Relaxed surfaces of Mn7WP12O48 (P1)

Miller indices refer to the conventional cell with roughly a = 8.5 Å, b = 8.5 Å, c = 11.8 Å, alpha = 90.0°, beta = 89.9°, gamma = 90.0°. A slab's termination, or an adsorbate's site, needn't be the most stable one. Unless it was free, the lattice is the bulk crystal's, which may come from another functional.

A (11-1) slab (14 Mn, 96 O, 24 P and 2 W atoms, net moment 38 μB), relaxed in r2SCAN with the first 53 atoms held:
136
Lattice="11.6879 0 0 5.5741 12.7975 0 0 0 26.583" pbc="T T F"
O 8.578 0.026 11.091
O 3.959 1.226 11.124
O 5.11 3.436 11.423
O 8.512 8.059 11.359
Mn 11.281 5.238 11.49
Mn 5.454 5.259 11.504
O 5.95 7.034 11.54
O 8.299 10.804 11.632
P 15.375 12.056 11.563
P 5.194 1.947 11.683
O 9.478 4.889 11.714
P 5.359 8.423 11.761
O 8.296 2.641 12.148
O 1.732 1.792 12.247
O 11.727 3.596 12.206
O 7.103 4.906 12.249
O 14.999 10.816 12.341
P 8.403 4.14 12.508
O 6.385 9.283 12.507
O 10.56 0.172 12.593
O 4.057 8.298 12.559
P 11.199 10.517 12.581
Mn 8.283 9.3 12.733
Mn 14.132 9.215 12.752
O 10.182 9.415 12.874
O 13.297 7.597 13.006
O 10.81 11.917 13.01
P 12.713 2.843 13.088
O 12.553 10.155 13.141
O 5.282 1.7 13.201
O 4.657 5.382 13.184
O 11.495 5.929 13.263
O 1.965 3.695 13.912
O 8.182 7.846 13.941
O 8.762 4.237 13.99
P 12.457 6.842 14.031
O 11.807 2.02 14.079
O 6.494 12.254 14.091
O 8.186 10.419 14.21
O 3.243 0.136 14.295
Mn 5.116 0.282 14.447
W 10.975 0.378 14.416
O 14.492 9.32 14.57
O 7.003 0.312 14.725
O 9.308 1.246 14.672
P 5.008 5.487 14.67
P 7.859 11.811 14.71
O 15.707 11.516 14.802
O 6.321 4.746 14.922
O 11.71 7.826 14.936
O 13.411 6.056 14.958
O 5.116 6.987 15.028
P 8.225 7.658 15.467
O 10.725 10.598 7.303
O 6.831 4.364 7.46
O 10.649 2.754 7.943
O 5.221 3.038 8.589
O 13.931 5.288 8.777
O 12.589 9.437 8.843
P 6.414 3.93 8.851
O 14.411 7.657 8.902
O 14.994 10.072 8.939
W 10.996 10.517 8.993
O 11.883 12.108 8.989
P 11.052 2.864 9.437
O 7.639 3.1 9.444
O 8.856 6.549 9.413
P 13.945 8.966 9.439
Mn 5.024 10.387 9.431
O 9.235 11.358 9.365
O 9.976 8.827 9.453
O 6.879 10.574 9.461
O 12.367 2.101 9.644
O 11.126 4.337 9.825
O 6.171 5.128 9.777
O 9.921 2.029 10.07
P 7.98 11.353 10.227
P 2.528 5.058 10.276
P 9.531 7.639 10.29
O 5.079 8.86 10.305
O 7.447 12.788 10.322
O 2.702 3.512 10.355
O 16.411 11.851 10.449
Mn 2.27 1.767 10.55
Mn 8.105 1.808 10.569
O 3.806 5.712 10.767
O 10.798 6.896 10.759
O 6.389 1.311 10.939
O 13.744 9.063 10.951
O 11.296 10.644 11.045
O 13.087 5.565 11.183
O 7.326 2.611 15.421
P 7.954 1.239 15.46
O 3.956 4.763 15.507
P 15.223 10.206 15.54
Mn 7.928 4.271 15.63
Mn 2.113 4.501 15.695
O 4.804 1.684 15.839
O 10.606 11.685 15.76
O 12.016 4.016 15.951
O 8.085 6.173 16.032
O 9.462 8.236 16.129
O 4.825 9.584 16.082
O 7.03 8.356 16.163
O 7.644 11.738 16.209
O 11.388 0.51 16.253
O 9.605 3.846 16.364
O 2.544 2.763 16.528
Mn 5.263 7.847 16.565
Mn 11.23 7.816 16.654
O 14.244 10.537 16.652
P 3.657 1.831 16.761
P 10.883 4.524 16.844
O 10.732 6.056 16.773
O 8.269 0.899 16.903
O 11.437 9.622 17.003
O 3.545 7.536 17.131
P 10.971 11.067 17.117
O 13.946 5.294 17.348
O 7.3 4.418 17.42
O 12.779 7.543 17.539
O 5.933 6.488 17.587
P 7.366 5.921 17.695
Mn 13.949 12.027 17.732
O 12.087 11.842 17.846
P 11.245 0.497 17.864
P 14.098 6.758 17.879
O 3.573 0.981 17.97
O 9.696 11.106 18.016
Mn 8.113 12.031 17.953
O 15.737 12.213 18.163
O 10.943 1.846 18.354
O 11.148 4.321 18.361
O 6.464 12.681 18.403
O 8.253 6.51 18.68
O 14.312 6.755 19.341

A (101) slab (14 Mn, 96 O, 24 P and 2 W atoms, net moment 40.1 μB), relaxed in r2SCAN with the first 54 atoms held:
136
Lattice="8.1455 0 0 -0.1407 14.1745 0 0 0 28.5075" pbc="T T F"
O 6.878 9.586 11.806
W 7.94 13.502 11.866
O 1.301 12.419 12.149
O 4.167 0.55 12.199
O 1.304 9.913 12.254
O 4.5 5.184 12.376
O 0.089 7.446 12.436
P 1.09 2.354 12.473
O 4.879 7.817 12.531
P 2.181 11.149 12.456
O 0.829 0.805 12.587
P 5.731 4.304 12.603
P 1.037 6.248 12.623
O 2.491 6.754 12.609
O 2.548 2.607 12.788
O 5.26 2.863 12.815
Mn 8.001 9.148 13.23
O 0.081 2.982 13.425
O 7.224 13.071 13.569
Mn 4.034 1.766 13.678
O 6.521 4.89 13.795
O 2.637 11.418 13.876
O 0.868 5.563 13.991
P 5.059 8.147 14.011
O 7.792 10.763 14.137
O 5.353 11.553 14.186
O 6.53 8.498 14.262
O 2.952 0.437 14.447
O 4.098 9.3 14.371
O 1.097 8.626 14.507
P 6.808 11.875 14.496
O 5.494 1.056 14.651
Mn 7.989 4.193 14.797
O 4.624 6.944 14.853
O 3.814 3.002 15.017
Mn 3.851 10.939 15.19
O 6.765 3.076 15.621
O 1.353 3.358 15.629
P 6.283 1.64 15.845
O 2.981 5.203 15.828
O 1.221 13.379 15.818
P 2.672 13.881 15.797
P 1.639 8.866 15.9
O 6.976 12.293 15.936
O 3.626 12.677 15.909
P 2.81 3.693 15.965
O 7.515 0.761 16.06
O 2.403 10.176 16.124
O 7.812 5.356 16.267
O 2.392 7.62 16.312
Mn 3.922 6.608 16.549
O 4.914 10.584 16.672
O 5.372 5.489 16.848
O 0.436 8.974 16.891
O 7.376 3.809 6.496
O 5.383 2.637 7.478
P 6.525 3.692 7.677
O 0.944 13.482 7.693
O 2.786 5.853 7.75
O 5.789 5.167 7.967
O 3.789 7.96 7.988
O 4.479 12.028 8.13
O 6.347 7.682 8.306
Mn 4.058 2.089 8.601
O 3.603 3.816 8.72
O 2.607 0.896 8.892
O 1.548 8.089 8.915
O 3.026 10.11 8.914
O 7.112 3.315 9.041
O 1.234 4.304 9.012
P 2.599 4.972 8.978
P 6.138 6.305 8.975
P 1.588 13.83 9.037
P 2.979 8.594 9.146
Mn 7.931 8.117 9.186
O 7.6 6.075 9.495
O 7.729 9.949 9.502
O 2.273 12.53 9.45
Mn 3.896 11.583 9.65
O 5.052 1.463 9.977
O 5.37 10.514 10.042
O 5.232 6.388 10.144
O 0.516 14.068 10.137
Mn 8.074 4.258 10.308
O 2.87 5.643 10.296
O 4.686 13.159 10.338
O 3.413 8.251 10.555
P 6.781 10.495 10.593
P 5.048 0.313 11.004
O 0.702 2.696 11.02
O 7.18 11.953 10.987
O 6.548 4.271 11.308
O 6.543 0.315 11.482
O 0.817 5.208 11.548
Mn 3.904 6.672 11.455
O 3.309 11.133 11.459
O 3.062 0.731 16.881
Mn 7.968 13.449 16.995
O 5.46 1.69 17.132
P 6.793 5.635 17.339
O 3.187 3.26 17.416
O 4.642 8.127 17.421
P 4.921 9.559 17.804
O 7.098 7.002 17.934
O 0.291 11.887 17.897
Mn 3.918 1.708 18.127
O 1.061 0.175 18.157
O 6.628 13.791 18.237
O 3.226 5.938 18.263
O 6.368 9.565 18.366
O 6.833 4.585 18.521
O 0.303 2.381 18.835
W 7.901 8.541 18.843
O 4 10.106 18.918
O 4.252 13.972 18.92
O 1.429 7.542 18.98
Mn 3.891 11.957 19.174
P 1.163 1.129 19.326
P 2.2 6.265 19.331
O 2.599 1.643 19.423
P 0.698 11.68 19.351
P 5.719 13.724 19.406
O 4.928 2.562 19.455
Mn 7.978 3.872 19.642
O 1.197 5.12 19.592
O 0.555 10.146 19.569
O 2.153 12.08 19.576
O 5.551 12.294 19.961
O 7.373 7.97 20.348
O -0.104 12.443 20.412
O 6.186 0.626 20.485
O 0.733 0.542 20.646
O 3.101 6.46 20.559
P 5.622 2.147 20.751
O 6.912 3.06 20.828
O 4.889 2.184 22.015

A (2-10) slab (21 Mn, 144 O, 36 P and 3 W atoms, net moment 60.9 μB), relaxed in r2SCAN with the first 98 atoms held:
204
Lattice="11.4279 0 0 0.1791 18.3357 0 0 0 28.7465" pbc="T T F"
O 9.967 9.897 11.585
O 2.44 16.399 11.625
O 7.609 9.1 11.667
O 6.592 14.122 11.871
Mn 5.78 8.711 11.974
Mn 9.006 17.797 11.951
O 1.454 0.496 12.143
P 8.621 2.686 12.126
O 5.151 3.352 12.065
P 2.819 7.345 12.061
O 3.972 8.368 12.146
O 8.148 11.456 12.331
O 8.994 15.948 12.354
O 10.798 17.817 12.35
P 10.162 14.953 12.534
O 9.568 13.546 12.59
O 2.744 14.174 12.621
O 6.36 7.117 12.733
O 10.897 7.676 12.723
P 10.309 6.265 12.789
O 9.702 3.39 12.934
O 11.478 5.27 12.967
O 0.895 9.788 12.976
P 0.32 0.2 13.12
O 7.443 2.468 13.149
O 5.062 12.798 13.24
O 3.852 17.808 13.211
Mn 0.065 3.406 13.38
Mn 3.222 12.527 13.355
P 6.182 13.831 13.357
O 2.353 7.1 13.499
O 1.377 12.169 13.585
O 11.296 1.533 13.725
O 6.49 4.904 13.722
O 5.735 9.448 13.708
O 10.479 11.291 13.728
O 8.403 18.122 13.699
W 5.835 3.144 13.828
Mn 8.929 12.292 13.807
O 10.973 15.213 13.807
O 5.114 1.413 13.915
O 1.875 3.318 13.892
O 9.278 6.225 13.92
P 0.512 10.942 13.92
O 3.543 10.808 13.975
O 5.756 15.156 13.973
P 6.154 6.402 14.065
O 7.37 13.252 14.086
O 0.967 17.551 14.195
P 4.262 0.182 14.405
O 4.19 3.789 14.526
O 4.699 6.394 14.472
P 4.555 9.867 14.593
O 8.157 10.899 14.827
P 2.715 3.865 15.043
O 1.771 15.214 14.992
O 11.095 3.892 15.12
O 3.326 13.277 15.11
P 8.615 17.548 15.114
O 5.494 17.651 15.067
O 7.062 6.82 15.208
Mn 3.094 7 15.209
O 3.787 8.715 15.203
O 9.615 13.237 15.234
Mn 0.213 16.169 15.234
O 3.157 0.712 15.318
O 9.086 8.579 15.278
O 0.772 10.4 15.337
O 10.059 17.138 15.314
O 2.353 5.305 15.353
O 7.701 16.341 15.396
O 6.505 3.028 15.599
Mn 8.919 6.703 15.679
Mn 5.872 15.953 15.702
O 5.243 10.593 15.794
P 2.91 14.587 15.789
O 1.546 7.738 15.871
P 8.713 9.927 15.854
O 4.064 15.61 15.875
O 8.061 0.362 16.06
O 8.907 4.854 16.082
O 10.71 6.722 16.079
O 9.481 2.452 16.319
O 2.657 3.08 16.349
P 10.075 3.859 16.263
P 10.4 13.507 16.518
O 6.452 14.359 16.461
O 10.989 14.917 16.452
O 9.794 10.632 16.663
O 0.142 12.512 16.696
O 0.987 17.029 16.704
P 0.412 7.441 16.848
O 3.765 6.714 16.939
O 7.535 9.709 16.878
O 4.975 1.704 16.969
Mn 3.135 1.433 17.084
P 6.095 2.736 17.085
Mn 0.157 10.648 17.108
O 8.412 14.565 7.151
O 11.11 7.695 7.543
O 8.708 12.142 7.782
P 8.761 13.661 8.248
O 5.369 14.234 8.287
O 9.003 8.688 8.425
Mn 9.019 10.519 8.468
O 10.751 10.639 8.645
P 10.182 7.657 8.71
O 9.497 6.257 8.838
O 10.185 13.984 8.806
O 6.257 0.012 8.986
O 4.736 5.82 9.038
O 1.092 12.376 8.953
O 0.749 2.269 9.266
O 3.751 10.555 9.46
O 7.758 13.696 9.476
P 5.908 6.439 9.712
P 0.284 11.31 9.686
O 4.063 3.302 9.782
O 10.476 3.978 9.818
O 7.146 5.662 9.798
O 6.493 16.083 9.81
O 1.438 4.635 9.925
Mn 3.208 4.942 9.933
W 5.958 14.233 9.872
O 8.242 10.831 9.993
Mn 0.177 13.807 9.966
Mn 9.063 5.024 10.118
O 10.829 7.957 10.058
P 0.48 3.411 10.162
O 5.782 7.837 10.167
O 5.237 12.478 10.176
O 1.898 14.403 10.24
P 6.222 17.526 10.284
O 5.955 1.714 10.404
O 0.991 10.189 10.391
P 4.36 11.318 10.659
O 10.949 12.253 10.685
O 4.269 14.895 10.718
O 4.752 17.569 10.723
P 4.703 2.397 10.841
O 8.151 3.643 11.027
O 1.667 7.859 11.211
O 5.397 10.332 11.188
P 2.864 14.947 11.311
O 11.028 15.003 11.253
O 3.561 1.519 11.389
O 3.369 6.073 11.394
O 7.223 17.794 11.4
O 8.973 1.323 11.543
O 9.452 6.041 11.512
Mn 0.137 8.881 11.512
P 8.52 10.288 11.464
O 0.56 3.034 11.646
O 3.254 11.79 11.581
Mn 3.22 18.096 11.601
O 1.259 1.111 17.199
O 2.529 14.215 17.247
O 8.379 7.085 17.431
O 10.359 0.198 17.512
Mn 8.909 1.283 17.487
O 10.914 3.995 17.545
O 11.421 8.796 17.46
O 6.654 12.176 17.457
O 5.76 16.698 17.531
O 5.229 8.611 17.632
P 0.62 18.212 17.603
O 5.669 4.052 17.674
W 5.971 10.387 17.694
O 7.264 2.115 17.838
P 6.64 13.669 17.824
O 3.583 18.051 17.825
O 9.651 13.254 17.852
P 4.329 16.793 17.925
O 0.775 6.492 18.018
O 4.105 11.068 17.96
P 4.088 7.685 18.09
O 1.582 10.891 18.212
O 2.851 8.464 18.504
O 7.81 14.176 18.607
Mn 3.576 13.964 18.747
O 3.118 2.185 18.775
O 5.388 13.868 18.751
Mn 11.448 5.031 18.868
P 8.482 6.58 18.86
P 2.923 11.031 18.938
O 3.719 15.861 18.907
O 1.765 4.373 18.958
O 0.929 17.66 19.015
O 9.447 2.05 19.072
Mn 5.459 5.231 19.11
O 7.287 5.664 19.245
O 9.835 5.926 19.15
O 4.651 6.855 19.276
O 6.323 10.306 19.351
O 2.915 12.501 19.533
P 2.788 3.433 19.617
O 0.432 1.497 19.871
O 4.092 4.228 19.858
O 8.242 7.724 19.86
P 10.578 2.301 20.106
O 10.885 3.816 20.148
O 3.091 10.074 20.102
O 2.381 2.958 21.018
O 10.145 1.807 21.479

A (210) slab (21 Mn, 144 O, 36 P and 3 W atoms, net moment 59 μB), relaxed in r2SCAN with the first 95 atoms held:
204
Lattice="11.4279 0 0 0.1886 18.3147 0 0 0 28.653" pbc="T T F"
O 8.069 13.253 11.711
Mn 5.693 9.66 11.836
Mn 8.735 0.437 11.89
P 0.228 1.817 11.967
O 9.389 5.729 11.99
O 1.592 8.653 12.025
O 10.527 0.773 12.106
P 6.003 6.519 12.203
O 3.885 9.602 12.216
O 5.648 11.501 12.243
O 6.494 16.113 12.219
P 4.468 12.464 12.416
O 0.685 13.379 12.413
O 5.156 13.863 12.521
O 3.581 1.469 12.612
O 8.132 2.049 12.64
P 4.17 2.854 12.728
O 3.065 3.905 12.825
O 2.358 17.674 12.839
O 4.883 5.824 12.976
P 2.731 8.938 12.999
O 9.707 14.593 12.994
O 7.191 6.776 13.098
O 10.81 9.67 13.115
P 8.626 13.526 13.099
Mn 11.498 14.965 13.239
Mn 3.043 5.761 13.263
O 0.696 2.121 13.393
O 7.969 4.305 13.541
O 6.273 9.353 13.575
O 1.879 15.331 13.608
O 4.195 16.121 13.593
O 8.912 18.006 13.629
O 1.198 5.74 13.688
Mn 8.75 5.992 13.718
O 3.147 7.625 13.671
O 3.699 12.292 13.708
W 5.84 15.178 13.713
O 5.223 2.889 13.818
O 9.436 7.702 13.776
P 2.72 16.586 13.831
P 8.344 2.868 13.929
O 8.999 12.274 13.862
O 7.448 14.233 13.87
O 11.099 16.665 13.854
O 2.266 9.967 14.034
P 10.221 8.905 14.302
O 9.788 2.793 14.378
O 10.3 5.346 14.487
P 10.08 17.575 14.545
O 6.509 16.553 14.835
P 0.333 5.3 14.882
P 6.067 10.022 14.931
O 1.459 12.269 14.891
O 3.364 5.267 15.023
O 9.191 9.802 14.99
O 11.3 14.159 14.966
O 10.702 0.448 15.071
Mn 11.37 2.165 15.121
O 7.43 2.397 15.075
Mn 3.007 11.302 15.107
O 5.485 0.55 15.214
O 11.391 8.472 15.215
O 4.611 10.35 15.173
O 5.119 14.244 15.173
O 2.662 17.194 15.229
O 0.716 3.861 15.274
O 6.975 11.196 15.253
O 7.978 6.014 15.444
Mn 5.601 2.421 15.569
Mn 8.832 11.512 15.622
P 0.325 12.893 15.7
O 9.485 16.805 15.723
O 1.5 1.414 15.758
O 10.623 11.849 15.839
O 3.793 2.362 15.949
P 6.099 17.594 15.936
O 5.556 4.261 15.976
O 6.402 8.874 15.951
P 4.376 5.224 16.148
O 0.593 6.139 16.146
O 5.064 6.624 16.254
O 3.678 12.544 16.345
O 8.229 13.125 16.373
P 4.267 13.929 16.46
O 2.266 10.435 16.572
O 3.161 14.98 16.558
P 2.639 1.699 16.732
O 9.615 7.354 16.727
O 4.98 16.9 16.709
O 10.718 2.43 16.847
P 8.534 6.287 16.831
O 7.287 17.852 16.83
Mn 11.406 7.726 16.972
Mn 3.139 16.836 16.996
O 6.483 12.871 7.19
O 3.215 1.862 7.49
O 5.657 15.181 7.763
O 8.039 2.004 7.855
O 3.446 16.964 7.99
O 5.201 0.386 8.204
P 6.077 13.814 8.328
O 1.166 15.953 8.44
Mn 5.257 16.89 8.354
P 4.182 1.514 8.53
O 5.21 2.758 8.796
O 8.506 9.235 8.773
O 9.911 3.191 9.013
O 2.506 6.746 9.043
O 4.929 13.192 9.133
O 7.37 13.971 9.145
P 2.45 16.421 9.065
P 8.565 2.391 9.169
O 10.93 17.032 9.391
O 8.374 11.595 9.484
O 3.261 15.264 9.72
O 7.497 3.479 9.832
O 1.62 4.486 9.818
O 4.095 4.907 9.806
O 10.525 5.664 9.84
Mn 3.198 13.448 9.804
O 6.427 16.732 9.816
Mn 11.258 4.055 9.853
O 9.596 14.97 9.911
O 3.647 1.321 9.962
P 2.647 5.661 10.013
P 8.491 10.145 10.016
O 1.37 13.155 9.982
W 5.717 4.011 10.052
Mn 8.858 13.312 10.07
O 8.76 1.287 10.19
O 8.613 7.298 10.164
O 2.231 17.468 10.16
P 10.355 16.183 10.536
O 10.445 12.655 10.625
P 9.801 6.665 10.836
O 9.774 10.001 10.824
O 7.218 9.861 10.853
O 6.36 5.515 11.029
O 1.372 1.377 11.08
P 0.476 12.597 11.11
O 10.932 7.654 11.191
O 3.517 12.347 11.25
O 9.261 17.05 11.179
P 6.153 17.296 11.215
Mn 2.896 0.292 11.312
O 0.792 11.087 11.277
O 11.092 3.166 11.393
O 4.659 17.557 11.353
O 5.152 3.066 11.455
O 2.666 6.121 11.479
O 5.594 7.816 11.493
Mn 11.404 9.402 11.497
O 11.473 15.724 11.486
O 6.831 0.144 11.622
O 1.832 8.082 17.245
O 0.714 13.302 17.157
O 6.099 2.047 17.311
Mn 8.901 17.054 17.343
O 3.036 0.348 17.386
W 5.656 7.871 17.394
O 4.157 8.927 17.378
O 8.839 10.767 17.35
O 7.98 15.411 17.449
O 3.586 5.146 17.452
O 8.871 5.052 17.607
O 7.344 7.043 17.613
P 2.562 9.378 17.634
O 9.233 0.447 17.68
O 10.992 9.366 17.72
P 8.1 13.894 17.69
O 5.124 14.157 17.702
O 2.311 2.667 17.899
P 10.41 1.418 17.996
O 10.477 16.319 17.964
O 1.623 16.501 17.961
P 9.929 10.288 18.347
O 0.245 0.665 18.376
O 11.347 6.773 18.615
Mn 11.104 13.264 18.627
O 6.988 13.354 18.571
O 9.399 13.7 18.574
P 6.032 2.466 18.775
Mn 3.101 4.071 18.807
O 10.803 11.514 18.842
P 0.339 16.291 18.8
O 5.122 7.12 18.983
O 2.474 9.825 19.031
O 4.68 3.167 19.079
O 7.218 3.41 19.117
Mn 9.015 3.884 19.065
O 1.339 4.633 19.108
O 9.851 2.259 19.174
O 0.386 14.81 19.337
O 9.254 9.624 19.505
P 0.256 5.624 19.552
O 6.189 1.286 19.706
O 10.41 4.812 19.853
O 3.69 5.367 20.049
O 0.3 17.248 19.979
P 4.901 6.239 20.364
O 6.207 5.56 20.65
O 0.711 6.377 20.823
O 4.67 7.215 21.483
